Relaxed structures from a DFT study of interstitial Fe at the intrinsic stacking fault on (111) in Ge (Fd-3m)

They can include metastable forms, forms that only their symmetry keeps from distorting, and reference structures, such as a clean host or a free molecule. Many lattices were held, and may come from another functional. Learned potentials proposed many of the starting structures, and made any amorphous part.

A periodic cell with the fault and a point defect at one site (1 Fe and 192 Ge atoms, net moment 2 μB), relaxed in r2SCAN:
193
Lattice="12.0491 -6.9566 0 0 13.9131 0 0 0 26.2725" pbc="T T T"
Fe 1 1.735 1.212
Ge 6.02 -3.465 2.441
Ge 10.015 -3.453 2.448
Ge 4.001 0.005 2.438
Ge 8.024 0.019 2.438
Ge 12.024 0.011 2.428
Ge 6.041 3.48 2.449
Ge 10.05 3.493 2.439
Ge 4.026 6.966 2.438
Ge 8.022 6.974 2.429
Ge 2.022 10.412 2.45
Ge 2.045 3.526 2.546
Ge 0.032 13.881 2.466
Ge 10.032 5.822 3.247
Ge 8.02 -4.626 3.263
Ge 12.017 -4.546 3.342
Ge 6.019 -1.144 3.258
Ge 10.022 -1.141 3.262
Ge 4.046 2.321 3.287
Ge 8.047 2.332 3.266
Ge 6.027 5.799 3.26
Ge 1.998 5.851 3.261
Ge 0.001 9.28 3.262
Ge 4.031 9.274 3.268
Ge 2.025 12.718 3.286
Ge 8.038 -4.639 5.723
Ge 6.03 -1.161 5.72
Ge 10.045 -1.162 5.722
Ge 4.04 2.313 5.74
Ge 8.043 2.316 5.725
Ge 2.011 5.8 5.722
Ge 6.032 5.795 5.72
Ge 10.05 5.8 5.713
Ge 0.006 9.273 5.722
Ge 4.025 9.271 5.727
Ge 2.026 12.735 5.74
Ge 0.014 2.302 5.771
Ge 8.038 -2.32 6.54
Ge 2.035 1.144 6.547
Ge 10.05 1.157 6.543
Ge 0.006 4.637 6.546
Ge 4.022 4.639 6.538
Ge 8.043 4.637 6.536
Ge 2.015 8.117 6.546
Ge 6.033 8.112 6.543
Ge 0.004 11.592 6.541
Ge 4.033 -2.328 6.554
Ge 6.042 1.152 6.553
Ge 10.039 8.109 6.553
Ge 4.024 -2.322 9.007
Ge 8.034 -2.319 8.998
Ge 2.012 1.156 9.003
Ge 6.032 1.156 9.006
Ge 10.044 1.158 8.999
Ge 0.001 4.642 9.002
Ge 4.017 4.639 8.996
Ge 8.036 4.638 8.995
Ge 2.009 8.118 9.001
Ge 6.027 8.114 8.999
Ge 10.035 8.114 9.007
Ge -0.001 11.594 8.998
Ge 6.03 -3.482 9.825
Ge 10.042 -3.477 9.821
Ge 0 0 9.82
Ge 4.021 -0.001 9.824
Ge 8.039 -0.002 9.825
Ge 2.01 3.479 9.818
Ge 6.027 3.479 9.817
Ge 10.042 3.477 9.82
Ge 0.003 6.96 9.824
Ge 4.018 6.957 9.82
Ge 8.031 6.954 9.826
Ge 2.01 10.437 9.821
Ge 6.026 -3.479 12.299
Ge 10.04 -3.477 12.296
Ge -0.001 0.001 12.295
Ge 4.016 0.001 12.297
Ge 8.034 0 12.299
Ge 2.008 3.479 12.294
Ge 6.024 3.481 12.293
Ge 10.04 3.479 12.295
Ge -0.001 6.959 12.298
Ge 4.016 6.958 12.295
Ge 8.03 6.956 12.299
Ge 2.007 10.436 12.295
Ge 8.031 -2.319 13.123
Ge 12.047 -2.319 13.119
Ge 2.006 1.16 13.121
Ge 6.023 1.161 13.118
Ge 10.039 1.16 13.123
Ge 4.014 4.638 13.119
Ge 8.031 4.637 13.12
Ge 12.046 4.638 13.121
Ge 2.007 8.117 13.12
Ge 6.022 8.115 13.124
Ge 10.038 8.115 13.121
Ge 4.014 11.594 13.119
Ge 8.027 -2.318 15.597
Ge 12.045 -2.319 15.594
Ge 2.003 1.16 15.596
Ge 6.019 1.162 15.592
Ge 10.037 1.16 15.597
Ge 4.012 4.639 15.594
Ge 8.03 4.638 15.594
Ge 12.044 4.638 15.596
Ge 2.004 8.116 15.595
Ge 6.02 8.116 15.598
Ge 10.035 8.116 15.596
Ge 4.01 11.595 15.593
Ge 10.036 -3.477 16.415
Ge 4.012 0.001 16.416
Ge 8.026 0.003 16.414
Ge 12.046 -0.001 16.416
Ge 2.004 3.48 16.417
Ge 6.022 3.481 16.412
Ge 10.037 3.479 16.418
Ge 4.012 6.957 16.418
Ge 8.028 6.956 16.419
Ge 12.045 6.957 16.417
Ge 2.004 10.435 16.414
Ge 6.018 10.437 16.414
Ge 10.031 -3.477 18.869
Ge 4.01 -0.001 18.872
Ge 8.022 0.003 18.869
Ge 12.042 -0.003 18.872
Ge 2.003 3.478 18.873
Ge 6.021 3.481 18.866
Ge 10.034 3.477 18.874
Ge 4.01 6.956 18.874
Ge 8.025 6.955 18.876
Ge 12.042 6.955 18.874
Ge 2 10.432 18.869
Ge 6.013 10.436 18.869
Ge 12.04 -4.636 19.686
Ge 6.018 -1.159 19.691
Ge 10.028 -1.157 19.683
Ge 4.016 2.32 19.681
Ge 8.025 2.321 19.689
Ge 12.042 2.316 19.687
Ge 2.004 5.797 19.691
Ge 6.016 5.796 19.695
Ge 10.034 5.795 19.694
Ge 4.008 9.275 19.69
Ge 8.02 9.278 19.682
Ge 2.002 12.749 19.687
Ge 12.019 -4.624 22.144
Ge 10.02 -1.152 22.138
Ge 4.014 2.324 22.138
Ge 8.021 2.321 22.148
Ge 12.039 2.316 22.145
Ge 4.003 9.276 22.149
Ge 8.011 9.281 22.138
Ge 1.998 12.752 22.146
Ge 6.015 -1.16 22.152
Ge 2 5.798 22.151
Ge 6.011 5.796 22.156
Ge 10.031 5.794 22.154
Ge 1.991 1.175 22.921
Ge 8.023 -2.319 22.972
Ge 12.028 -2.302 22.952
Ge 6.016 1.159 22.969
Ge 10.028 1.162 22.965
Ge 4.004 4.632 22.979
Ge 8.021 4.637 22.972
Ge 12.043 4.632 22.969
Ge 1.998 8.116 22.97
Ge 6.011 8.117 22.967
Ge 10.013 8.12 22.952
Ge 4.008 11.594 22.97
Ge 8.034 -2.337 25.434
Ge 12.029 -2.287 25.406
Ge 2.037 1.067 25.351
Ge 6.034 1.145 25.429
Ge 10.023 1.158 25.424
Ge 4.021 4.608 25.446
Ge 8.027 4.633 25.432
Ge 2.005 8.108 25.43
Ge 6.006 8.099 25.426
Ge 10.008 8.111 25.404
Ge 0.007 11.538 25.429
Ge 4.032 11.573 25.43
Ge 12.009 6.906 26.144
Ge 4.039 -0.027 26.244
Ge 12.032 0.019 26.242
Ge 1.972 3.506 26.228
Ge 8.013 6.952 26.243
Ge 10.053 -3.487 26.253
Ge 8.034 -0.016 26.251
Ge 6.032 3.457 26.263
Ge 10.029 3.466 26.253
Ge 4.004 6.938 26.252
Ge 2.029 10.42 26.263
Ge 6.03 10.412 26.253

A periodic cell with the fault and a point defect at one site (1 Fe and 192 Ge atoms, net moment 2 μB), relaxed in r2SCAN:
193
Lattice="12.0491 -6.9566 0 0 13.9131 0 0 0 26.2725" pbc="T T T"
Ge 12.046 -6.955 2.434
Ge 10.035 -3.476 2.436
Ge 4.012 0.001 2.438
Ge 8.025 0.003 2.433
Ge 12.043 0.002 2.437
Ge 2.004 3.48 2.439
Ge 6.02 3.48 2.438
Ge 10.037 3.48 2.439
Ge 4.012 6.956 2.434
Ge 8.029 6.958 2.437
Ge 2.003 10.434 2.437
Ge 6.02 10.436 2.437
Ge 10.032 -1.155 3.249
Ge 8.028 -4.635 3.256
Ge 12.043 -4.636 3.253
Ge 6.02 -1.158 3.255
Ge 4.012 2.32 3.254
Ge 8.029 2.32 3.255
Ge 12.045 2.321 3.257
Ge 2.003 5.801 3.253
Ge 6.022 5.8 3.254
Ge 10.04 5.801 3.252
Ge 4.012 9.274 3.252
Ge 2.004 12.754 3.253
Ge 8.026 -4.635 5.715
Ge 12.04 -4.636 5.71
Ge 6.019 -1.158 5.713
Ge 10.027 -1.154 5.705
Ge 4.011 2.321 5.71
Ge 8.027 2.32 5.714
Ge 12.042 2.32 5.716
Ge 2 5.801 5.711
Ge 6.023 5.799 5.712
Ge 10.042 5.802 5.709
Ge 4.011 9.269 5.709
Ge 2.003 12.752 5.711
Ge 10.034 -5.794 6.533
Ge 8.026 -2.316 6.534
Ge 12.033 -2.311 6.513
Ge 2.002 1.16 6.521
Ge 6.017 1.162 6.531
Ge 10.035 1.161 6.535
Ge 4.011 4.642 6.521
Ge 8.037 4.643 6.52
Ge 12.045 4.639 6.534
Ge 2.001 8.119 6.534
Ge 6.021 8.117 6.533
Ge 4.012 11.587 6.519
Ge 8.023 -2.319 8.993
Ge 12.02 -2.305 8.963
Ge 2.003 1.166 8.973
Ge 6.012 1.164 8.987
Ge 10.033 1.163 8.993
Ge 4.007 4.637 8.973
Ge 8.042 4.647 8.973
Ge 12.045 4.636 8.992
Ge 1.998 8.117 8.992
Ge 6.022 8.116 8.991
Ge 10.033 8.118 8.992
Ge 4.01 11.579 8.972
Ge 10.034 -3.475 9.814
Ge 0 0.005 9.798
Ge 4.001 -0.016 9.781
Ge 8.02 0.005 9.805
Ge 12.04 0.001 9.815
Ge 1.98 3.494 9.762
Ge 6.03 3.497 9.78
Ge 10.037 3.48 9.818
Ge 4.01 6.953 9.798
Ge 8.028 6.955 9.818
Ge 2.005 10.436 9.818
Ge 6.018 10.434 9.817
Ge 3.96 -0.1 12.242
Ge 2 3.485 12.223
Ge 6.079 3.577 12.242
Ge 6.048 -3.492 12.295
Ge 10.05 -3.467 12.292
Ge 8.013 0.013 12.279
Ge 12.043 -0.017 12.293
Ge 10.066 3.463 12.296
Ge 8.027 6.946 12.297
Ge 3.994 6.996 12.269
Ge 12.008 6.958 12.27
Ge 2.014 10.444 12.297
Fe 4.014 2.32 12.707
Ge 10.018 -5.785 13.118
Ge 8.039 -2.305 13.12
Ge 10.032 1.146 13.122
Ge 0.02 4.622 13.135
Ge 8.078 4.634 13.145
Ge 1.985 8.127 13.118
Ge 6.02 8.105 13.117
Ge 0.008 11.602 13.117
Ge 4.04 11.553 13.145
Ge 1.956 1.06 13.174
Ge 6.032 1.152 13.189
Ge 4.076 4.736 13.172
Ge 10.046 -5.801 15.596
Ge 4.024 -2.316 15.617
Ge 8.043 -2.322 15.598
Ge 2.004 1.14 15.635
Ge 10.049 1.154 15.6
Ge 0.014 4.63 15.609
Ge 8.035 4.631 15.617
Ge 4.034 4.653 15.634
Ge 2.015 8.115 15.597
Ge 6.028 8.112 15.596
Ge 0.006 11.594 15.596
Ge 6.054 1.143 15.651
Ge 6.035 -3.482 16.421
Ge 10.049 -3.484 16.421
Ge 4.028 0 16.442
Ge 2.022 3.473 16.427
Ge 6.032 3.47 16.441
Ge 10.051 3.474 16.423
Ge 12.041 6.946 16.442
Ge 0.01 6.954 16.421
Ge 4.023 6.971 16.441
Ge 8.038 6.956 16.422
Ge 2.012 10.433 16.422
Ge 8.062 -0.016 16.45
Ge 6.031 -3.48 18.88
Ge 10.046 -3.48 18.88
Ge 4.02 -0.003 18.893
Ge 8.047 -0.007 18.901
Ge 2.014 3.476 18.884
Ge 6.03 3.477 18.893
Ge 10.047 3.476 18.881
Ge 0.005 6.954 18.879
Ge 4.019 6.964 18.894
Ge 8.035 6.955 18.88
Ge 12.044 6.952 18.895
Ge 2.011 10.435 18.881
Ge 8.038 -4.639 19.698
Ge 2.009 -1.161 19.703
Ge 6.031 -1.163 19.703
Ge 10.053 -1.165 19.709
Ge 0.004 2.319 19.7
Ge 4.021 2.318 19.705
Ge 8.041 2.317 19.704
Ge 2.013 5.796 19.701
Ge 6.028 5.799 19.703
Ge 10.039 5.792 19.706
Ge 0.006 9.273 19.699
Ge 4.021 9.282 19.704
Ge 8.034 -4.637 22.157
Ge 2.008 -1.16 22.161
Ge 6.026 -1.16 22.16
Ge 10.047 -1.161 22.165
Ge 0.001 2.319 22.159
Ge 4.017 2.319 22.161
Ge 8.036 2.32 22.162
Ge 2.009 5.798 22.159
Ge 6.026 5.799 22.161
Ge 10.039 5.796 22.163
Ge 0.001 9.275 22.158
Ge 4.018 9.28 22.162
Ge 10.042 -5.796 22.976
Ge 4.018 -2.316 22.979
Ge 8.036 -2.319 22.976
Ge 2.009 1.16 22.977
Ge 6.027 1.16 22.976
Ge 10.044 1.16 22.978
Ge 0.005 4.637 22.981
Ge 4.018 4.639 22.977
Ge 8.033 4.638 22.981
Ge 2.01 8.118 22.975
Ge 6.026 8.119 22.976
Ge 0 11.594 22.977
Ge 10.039 -5.796 25.433
Ge 4.014 -2.317 25.436
Ge 8.031 -2.318 25.434
Ge 2.006 1.161 25.434
Ge 6.022 1.161 25.433
Ge 10.039 1.161 25.435
Ge -0.001 4.638 25.438
Ge 4.014 4.639 25.434
Ge 8.03 4.639 25.438
Ge 12.046 4.638 25.435
Ge 2.006 8.117 25.433
Ge 6.023 8.118 25.434
Ge -0.001 0.002 26.249
Ge 8.03 0.002 26.249
Ge 4.015 6.958 26.25
Ge 6.023 -3.476 26.252
Ge 10.039 -3.477 26.251
Ge 4.015 0.002 26.252
Ge 12.048 0.002 26.252
Ge 2.007 3.48 26.254
Ge 6.022 3.48 26.253
Ge 10.039 3.48 26.254
Ge 8.031 6.959 26.252
Ge 2.006 10.436 26.252

A periodic cell with the fault and a point defect at one site (1 Fe and 192 Ge atoms, net moment 2 μB), relaxed in r2SCAN:
193
Lattice="12.0491 -6.9566 0 0 13.9131 0 0 0 26.2725" pbc="T T T"
Ge 6.027 -3.476 2.436
Ge 10.044 -3.476 2.437
Ge 0.004 0.001 2.437
Ge 4.02 0.002 2.439
Ge 8.035 0.002 2.436
Ge 2.012 3.481 2.437
Ge 6.029 3.481 2.436
Ge 10.045 3.479 2.436
Ge 0.003 6.959 2.439
Ge 4.021 6.959 2.436
Ge 8.036 6.958 2.439
Ge 2.012 10.435 2.436
Ge 8.035 -4.635 3.254
Ge 2.012 -1.16 3.254
Ge 6.029 -1.158 3.257
Ge 10.043 -1.156 3.254
Ge 0.004 2.321 3.253
Ge 4.022 2.322 3.254
Ge 8.037 2.321 3.255
Ge 2.014 5.8 3.254
Ge 6.028 5.799 3.257
Ge 10.045 5.797 3.254
Ge 0.004 9.278 3.257
Ge 4.021 9.278 3.255
Ge 8.034 -4.635 5.712
Ge 2.012 -1.161 5.712
Ge 6.029 -1.158 5.717
Ge 10.042 -1.157 5.712
Ge 0.004 2.32 5.711
Ge 4.022 2.321 5.712
Ge 8.036 2.32 5.714
Ge 2.014 5.8 5.712
Ge 6.027 5.798 5.717
Ge 10.044 5.796 5.712
Ge 0.004 9.278 5.717
Ge 4.02 9.277 5.714
Ge 10.043 -5.797 6.522
Ge 4.021 -2.318 6.532
Ge 8.038 -2.318 6.537
Ge 2.014 1.16 6.522
Ge 6.03 1.161 6.532
Ge 10.044 1.162 6.533
Ge 0.004 4.642 6.522
Ge 4.019 4.639 6.536
Ge 8.036 4.639 6.532
Ge 2.013 8.119 6.532
Ge 6.028 8.118 6.532
Ge 0.004 11.597 6.536
Ge 10.042 -5.797 8.976
Ge 4.02 -2.319 8.989
Ge 8.037 -2.32 8.996
Ge 2.012 1.16 8.975
Ge 6.029 1.16 8.989
Ge 10.043 1.162 8.99
Ge 0.002 4.64 8.976
Ge 4.017 4.638 8.995
Ge 8.034 4.637 8.989
Ge 2.012 8.119 8.989
Ge 6.025 8.116 8.989
Ge 0.002 11.597 8.996
Ge 6.028 -3.479 9.816
Ge 10.057 -3.484 9.813
Ge 0.004 0.015 9.812
Ge 4.018 0.003 9.802
Ge 8.039 0.001 9.816
Ge 2 3.473 9.812
Ge 6.027 3.478 9.816
Ge 10.042 3.481 9.816
Ge 0.004 6.956 9.803
Ge 4.018 6.958 9.816
Ge 8.038 6.959 9.803
Ge 2.012 10.439 9.816
Fe 12.047 -4.635 11.898
Ge 9.992 -3.444 12.331
Ge 4.033 0 12.273
Ge 8.045 0.011 12.292
Ge 2.059 3.508 12.328
Ge 6.035 3.47 12.291
Ge 10.029 3.478 12.292
Ge 0.008 6.972 12.274
Ge 4.014 6.97 12.292
Ge 8.029 6.955 12.274
Ge 2.023 10.44 12.292
Ge 6.017 10.424 12.292
Ge 0.005 13.855 12.329
Ge 4.022 -2.31 13.119
Ge 7.994 -2.298 13.141
Ge 6.03 1.157 13.118
Ge 10.051 1.161 13.119
Ge 8.029 4.644 13.118
Ge 12.048 4.596 13.141
Ge 4.052 4.659 13.14
Ge 2.009 8.123 13.119
Ge 6.028 8.11 13.119
Ge 2.057 1.131 13.159
Ge -0.001 4.696 13.16
Ge 10 8.092 13.16
Ge 4.02 -2.314 15.595
Ge 8.042 -2.319 15.614
Ge 2.02 1.158 15.612
Ge 6.028 1.161 15.595
Ge 10.046 1.162 15.596
Ge 0.004 4.65 15.612
Ge 4.015 4.637 15.614
Ge 8.037 4.641 15.595
Ge 2.012 8.119 15.595
Ge 6.029 8.118 15.595
Ge 10.037 8.114 15.612
Ge 0.004 11.603 15.615
Ge 6.027 -3.477 16.42
Ge 10.053 -3.48 16.428
Ge 0.004 0.012 16.428
Ge 4.027 0 16.427
Ge 8.038 0.006 16.42
Ge 2.006 3.477 16.428
Ge 6.032 3.479 16.42
Ge 10.043 3.48 16.421
Ge 0.005 6.968 16.427
Ge 4.021 6.963 16.42
Ge 8.03 6.956 16.427
Ge 2.016 10.437 16.42
Ge 6.027 -3.476 18.878
Ge 10.044 -3.476 18.885
Ge 0.004 0.002 18.885
Ge 4.022 0.001 18.883
Ge 8.036 0.003 18.879
Ge 2.012 3.48 18.886
Ge 6.029 3.48 18.878
Ge 10.044 3.48 18.879
Ge 0.004 6.962 18.883
Ge 4.02 6.959 18.879
Ge 8.034 6.958 18.883
Ge 2.012 10.437 18.879
Ge 8.036 -4.635 19.698
Ge 2.013 -1.157 19.699
Ge 6.03 -1.158 19.698
Ge 10.045 -1.156 19.699
Ge 0.004 2.322 19.703
Ge 4.021 2.321 19.699
Ge 8.037 2.321 19.698
Ge 2.012 5.8 19.699
Ge 6.027 5.799 19.698
Ge 10.044 5.799 19.698
Ge 0.004 9.28 19.699
Ge 4.02 9.278 19.698
Ge 8.036 -4.636 22.157
Ge 2.013 -1.157 22.157
Ge 6.03 -1.158 22.157
Ge 10.045 -1.156 22.157
Ge 0.004 2.321 22.16
Ge 4.021 2.321 22.157
Ge 8.037 2.321 22.157
Ge 2.012 5.801 22.157
Ge 6.027 5.799 22.157
Ge 10.044 5.799 22.157
Ge 0.004 9.279 22.157
Ge 4.02 9.278 22.157
Ge 10.045 -5.795 22.975
Ge 4.021 -2.316 22.975
Ge 8.038 -2.316 22.975
Ge 2.014 1.162 22.975
Ge 6.029 1.162 22.975
Ge 10.046 1.163 22.975
Ge 0.004 4.641 22.976
Ge 4.02 4.64 22.975
Ge 8.037 4.641 22.975
Ge 2.012 8.119 22.975
Ge 6.029 8.118 22.975
Ge 0.004 11.598 22.975
Ge 10.044 -5.795 25.434
Ge 4.02 -2.316 25.433
Ge 8.037 -2.316 25.433
Ge 2.013 1.161 25.434
Ge 6.028 1.161 25.433
Ge 10.045 1.162 25.433
Ge 0.004 4.641 25.434
Ge 4.02 4.64 25.433
Ge 8.037 4.64 25.433
Ge 2.012 8.118 25.433
Ge 6.028 8.118 25.433
Ge 0.004 11.596 25.433
Ge 6.029 -3.475 26.25
Ge 10.045 -3.476 26.251
Ge 0.004 0.002 26.251
Ge 4.021 0.002 26.253
Ge 8.037 0.003 26.251
Ge 2.013 3.481 26.251
Ge 6.029 3.481 26.25
Ge 10.045 3.48 26.251
Ge 0.004 6.96 26.253
Ge 4.021 6.959 26.251
Ge 8.036 6.959 26.253
Ge 2.012 10.437 26.251

A periodic cell with the fault and a point defect at one site (1 Fe and 192 Ge atoms, net moment 2 μB), relaxed in r2SCAN:
193
Lattice="12.0491 -6.9566 0 0 13.9131 0 0 0 26.2725" pbc="T T T"
Ge 10.033 -3.476 2.428
Ge 4.012 0 2.435
Ge 8.028 -0.002 2.43
Ge 12.04 0.003 2.429
Ge 2.006 3.475 2.435
Ge 6.022 3.478 2.436
Ge 10.042 3.478 2.431
Ge 4.012 6.954 2.43
Ge 8.032 6.958 2.431
Ge 12.042 6.953 2.429
Ge 2.006 10.427 2.427
Ge 6.022 10.426 2.429
Ge 12.039 -4.637 3.238
Ge 6.021 -1.168 3.239
Ge 8.035 2.318 3.245
Ge 1.998 5.8 3.239
Ge 6.024 5.801 3.244
Ge 2.003 12.746 3.237
Ge 8.032 -4.638 3.256
Ge 10.035 -1.158 3.252
Ge 4.016 2.319 3.262
Ge 10.036 5.795 3.254
Ge -0.001 9.275 3.255
Ge 4.014 9.271 3.252
Ge 12.031 -4.642 5.691
Ge 6.025 -1.172 5.694
Ge 10.034 -1.159 5.712
Ge 4.009 2.315 5.728
Ge 8.037 2.313 5.701
Ge 12.046 2.316 5.717
Ge 1.997 5.804 5.694
Ge 6.021 5.804 5.7
Ge 10.032 5.793 5.716
Ge 4.013 9.27 5.713
Ge 8.028 9.275 5.717
Ge 1.995 12.741 5.691
Ge 8.03 -2.319 6.538
Ge 12.046 -2.325 6.512
Ge 1.983 1.145 6.495
Ge 6.035 1.142 6.505
Ge 10.041 1.158 6.539
Ge 8.018 4.63 6.522
Ge 12.042 4.635 6.534
Ge 4.006 4.657 6.505
Ge 2.006 8.114 6.538
Ge 6.023 8.117 6.539
Ge 10.035 8.112 6.534
Ge 4.01 11.596 6.512
Ge 1.989 1.148 8.945
Ge 8.021 -2.309 8.998
Ge 12 -2.321 8.967
Ge 6.082 1.06 8.955
Ge 10.063 1.173 8.999
Ge 8.006 4.623 8.98
Ge 12.04 4.649 8.994
Ge 3.958 4.738 8.954
Ge 2.011 8.102 8.998
Ge 6.047 8.129 8.999
Ge 10.046 8.103 8.994
Ge 3.99 11.553 8.967
Fe 4 2.311 9.396
Ge 6.017 -3.467 9.816
Ge 10.014 -3.492 9.816
Ge 0.012 0.007 9.839
Ge 8.079 0 9.849
Ge 10.029 3.491 9.819
Ge 0.006 6.945 9.815
Ge 8.037 6.941 9.819
Ge 4.039 6.998 9.849
Ge 1.983 10.42 9.815
Ge 4.08 -0.102 9.872
Ge 6.024 3.479 9.884
Ge 1.951 3.585 9.872
Ge 6.026 -3.474 12.294
Ge 10.044 -3.474 12.294
Ge 0.009 0.006 12.311
Ge 4.033 -0.017 12.329
Ge 8.035 0.005 12.319
Ge 2.002 3.502 12.329
Ge 6.051 3.494 12.344
Ge 10.047 3.485 12.297
Ge 0.004 6.957 12.294
Ge 4.021 6.956 12.319
Ge 8.041 6.959 12.297
Ge 2.013 10.436 12.294
Ge 10.044 -5.79 13.123
Ge 8.034 -2.321 13.125
Ge 12.037 -2.308 13.144
Ge 2.019 1.166 13.124
Ge 6.029 1.167 13.142
Ge 10.048 1.165 13.125
Ge 4.024 4.639 13.142
Ge 2.007 8.119 13.125
Ge 6.032 8.12 13.125
Ge 0.007 11.594 13.123
Ge 4.019 11.58 13.144
Ge 8.058 4.653 13.151
Ge 10.045 -5.793 15.6
Ge 8.034 -2.318 15.602
Ge 12.045 -2.313 15.615
Ge 2.014 1.164 15.6
Ge 6.029 1.161 15.613
Ge 10.046 1.164 15.602
Ge 4.02 4.642 15.613
Ge 8.045 4.646 15.62
Ge 2.009 8.118 15.602
Ge 6.031 8.119 15.602
Ge 0.004 11.597 15.6
Ge 4.019 11.588 15.615
Ge 6.031 -3.478 16.43
Ge 10.04 -3.477 16.429
Ge 0.006 0.004 16.42
Ge 4.019 0 16.426
Ge 8.04 0.002 16.424
Ge 2.009 3.482 16.426
Ge 6.032 3.483 16.429
Ge 10.05 3.48 16.431
Ge 0.003 6.963 16.43
Ge 4.021 6.963 16.425
Ge 8.039 6.965 16.431
Ge 2.008 10.435 16.429
Ge 6.027 -3.477 18.884
Ge 10.041 -3.478 18.884
Ge 0.001 0.002 18.877
Ge 4.017 0.001 18.881
Ge 8.036 0.001 18.881
Ge 2.008 3.48 18.881
Ge 6.027 3.481 18.883
Ge 10.045 3.479 18.885
Ge 0.001 6.96 18.884
Ge 4.018 6.96 18.881
Ge 8.034 6.961 18.885
Ge 2.007 10.436 18.884
Ge 8.034 -4.635 19.703
Ge 2.009 -1.157 19.697
Ge 6.026 -1.157 19.697
Ge 10.043 -1.158 19.699
Ge 0.001 2.32 19.697
Ge 4.018 2.321 19.697
Ge 8.035 2.32 19.698
Ge 2.01 5.799 19.697
Ge 6.026 5.8 19.698
Ge 10.043 5.799 19.697
Ge 0.002 9.277 19.703
Ge 4.017 9.278 19.699
Ge 8.032 -4.636 22.159
Ge 2.008 -1.158 22.155
Ge 6.024 -1.157 22.155
Ge 10.041 -1.159 22.157
Ge 0 2.32 22.155
Ge 4.016 2.32 22.155
Ge 8.032 2.32 22.155
Ge 2.009 5.797 22.155
Ge 6.024 5.798 22.155
Ge 10.041 5.798 22.155
Ge 0 9.276 22.159
Ge 4.016 9.277 22.157
Ge 10.041 -5.796 22.972
Ge 4.016 -2.317 22.973
Ge 8.031 -2.316 22.972
Ge 2.008 1.16 22.973
Ge 6.024 1.161 22.973
Ge 10.04 1.161 22.972
Ge 0.001 4.639 22.973
Ge 4.017 4.638 22.973
Ge 8.033 4.639 22.973
Ge 2.009 8.115 22.972
Ge 6.024 8.116 22.972
Ge 0.001 11.596 22.972
Ge 10.04 -5.796 25.428
Ge 4.015 -2.319 25.432
Ge 8.028 -2.318 25.428
Ge 12.047 -2.319 25.432
Ge 2.006 1.159 25.431
Ge 6.022 1.16 25.431
Ge 10.038 1.161 25.428
Ge 4.015 4.636 25.431
Ge 8.032 4.638 25.432
Ge 2.006 8.113 25.428
Ge 6.023 8.114 25.428
Ge 0 11.594 25.428
Ge 10.036 -3.476 26.244
Ge 4.015 0.001 26.25
Ge 8.031 0.001 26.246
Ge 12.045 0.002 26.245
Ge 2.007 3.477 26.25
Ge 10.042 3.479 26.246
Ge 4.015 6.956 26.246
Ge 8.034 6.958 26.246
Ge 12.046 6.955 26.245
Ge 2.007 10.431 26.244
Ge 6.023 10.431 26.245
Ge 6.024 3.479 26.25
